Relaxed surfaces of Co4GeP3 (P21/m)

Miller indices refer to the conventional cell with roughly a = 7.5 Å, b = 3.3 Å, c = 7.6 Å, beta = 96.3°. A slab's termination, or an adsorbate's site, needn't be the most stable one. Unless it was free, the lattice is the bulk crystal's, which may come from another functional.

A (100) slab (8 Co, 2 Ge and 6 P atoms), relaxed in RPBE:
16
Lattice="3.3113 0 0 0 7.687 0 0 0 20.774" pbc="T T F"
P 0.828 2.122 7.141
Ge 0.828 6.583 7.39
Co 2.483 0.687 7.792
Co 0.828 4.264 7.883
P 2.483 3.842 9.276
Co 2.483 6.108 9.287
Co 0.828 2.209 9.369
P 2.483 0.617 9.969
P 0.828 6.338 10.805
Co 2.483 4.746 11.405
Co 0.828 0.847 11.487
P 0.828 3.113 11.498
Co 2.483 2.691 12.891
Co 0.828 6.268 12.982
Ge 2.483 0.372 13.384
P 2.483 4.833 13.633

A (100) slab with H added as an adsorbate (16 Co, 4 Ge, 1 H and 12 P atoms), relaxed in RPBE with the first 16 atoms held:
33
Lattice="6.6225 0 0 0 7.687 0 0 0 20.774" pbc="T T F"
P 0.828 2.122 5.891
P 4.139 2.122 5.891
Ge 0.828 6.583 6.14
Ge 4.139 6.583 6.14
Co 2.483 0.687 6.542
Co 5.795 0.687 6.542
Co 0.828 4.264 6.633
Co 4.139 4.264 6.633
P 2.483 3.842 8.026
P 5.795 3.842 8.026
Co 2.483 6.108 8.037
Co 5.795 6.108 8.037
Co 0.828 2.209 8.119
Co 4.139 2.209 8.119
P 2.483 0.617 8.719
P 5.795 0.617 8.719
P 0.814 6.337 9.554
P 4.152 6.337 9.554
Co 5.795 4.734 10.147
Co 0.824 0.852 10.233
Co 4.143 0.852 10.233
P 0.832 3.122 10.248
P 4.136 3.122 10.248
Co 2.483 4.758 10.185
Co 5.795 2.709 11.636
Co 2.483 2.761 11.708
Co 0.678 6.306 11.744
Co 4.288 6.306 11.744
Ge 2.483 0.279 12.025
Ge 5.795 0.448 12.182
P 5.794 4.788 12.402
P 2.483 4.992 12.378
H 2.485 1.801 13.034

A (100) slab with H added as an adsorbate (16 Co, 4 Ge, 1 H and 12 P atoms), relaxed in RPBE with the first 16 atoms held:
33
Lattice="6.6225 0 0 0 7.687 0 0 0 20.774" pbc="T T F"
P 0.828 2.122 5.891
P 4.139 2.122 5.891
Ge 0.828 6.583 6.14
Ge 4.139 6.583 6.14
Co 2.483 0.687 6.542
Co 5.795 0.687 6.542
Co 0.828 4.264 6.633
Co 4.139 4.264 6.633
P 2.483 3.842 8.026
P 5.795 3.842 8.026
Co 2.483 6.108 8.037
Co 5.795 6.108 8.037
Co 0.828 2.209 8.119
Co 4.139 2.209 8.119
P 2.483 0.617 8.719
P 5.795 0.617 8.719
P 0.835 6.334 9.55
P 4.131 6.344 9.555
P 0.809 3.165 10.131
Co 0.825 0.84 10.21
Co 2.514 4.707 10.155
Co 5.754 4.762 10.183
Co 4.147 0.869 10.267
P 4.143 3.089 10.366
Co 2.233 2.698 11.702
Co 6.012 2.719 11.698
Co 0.969 6.278 11.72
Co 4.011 6.281 11.726
Ge 5.837 0.292 12.1
Ge 2.459 0.418 12.145
P 2.489 4.792 12.398
P 5.814 4.97 12.389
H 0.822 2.664 12.637

A (100) slab with H added as an adsorbate (16 Co, 4 Ge, 1 H and 12 P atoms), relaxed in RPBE with the first 16 atoms held:
33
Lattice="6.6225 0 0 0 7.687 0 0 0 20.774" pbc="T T F"
P 0.828 2.122 5.891
P 4.139 2.122 5.891
Ge 0.828 6.583 6.14
Ge 4.139 6.583 6.14
Co 2.483 0.687 6.542
Co 5.795 0.687 6.542
Co 0.828 4.264 6.633
Co 4.139 4.264 6.633
P 2.483 3.842 8.026
P 5.795 3.842 8.026
Co 2.483 6.108 8.037
Co 5.795 6.108 8.037
Co 0.828 2.209 8.119
Co 4.139 2.209 8.119
P 2.483 0.617 8.719
P 5.795 0.617 8.719
P 0.814 6.34 9.554
P 4.152 6.34 9.554
Co 5.795 4.722 10.135
Co 0.821 0.848 10.236
Co 4.146 0.848 10.236
P 0.84 3.121 10.238
P 4.127 3.121 10.238
Co 2.483 4.762 10.177
Co 2.483 2.654 11.632
Co 5.795 2.688 11.626
Co 0.643 6.287 11.743
Co 4.324 6.287 11.743
Ge 2.483 0.302 12.075
Ge 5.795 0.44 12.171
P 5.795 4.746 12.391
P 2.483 5.164 12.362
H 2.483 3.765 13.033

A (100) slab with H added as an adsorbate (16 Co, 4 Ge, 1 H and 12 P atoms), relaxed in RPBE with the first 16 atoms held:
33
Lattice="6.6225 0 0 0 7.687 0 0 0 20.774" pbc="T T F"
P 0.828 2.122 5.891
P 4.139 2.122 5.891
Ge 0.828 6.583 6.14
Ge 4.139 6.583 6.14
Co 2.483 0.687 6.542
Co 5.795 0.687 6.542
Co 0.828 4.264 6.633
Co 4.139 4.264 6.633
P 2.483 3.842 8.026
P 5.795 3.842 8.026
Co 2.483 6.108 8.037
Co 5.795 6.108 8.037
Co 0.828 2.209 8.119
Co 4.139 2.209 8.119
P 2.483 0.617 8.719
P 5.795 0.617 8.719
P 4.139 6.331 9.542
P 0.828 6.354 9.543
Co 4.139 0.847 10.208
P 4.139 3.125 10.243
Co 2.457 4.753 10.171
Co 5.821 4.753 10.171
Co 0.828 0.845 10.262
P 0.828 3.105 10.252
Co 2.494 2.679 11.638
Co 5.784 2.679 11.638
Co 4.139 6.271 11.716
Co 0.828 6.247 11.795
Ge 2.546 0.359 12.114
Ge 5.732 0.359 12.114
P 2.513 4.818 12.388
P 5.766 4.818 12.388
H 0.828 6.827 13.208
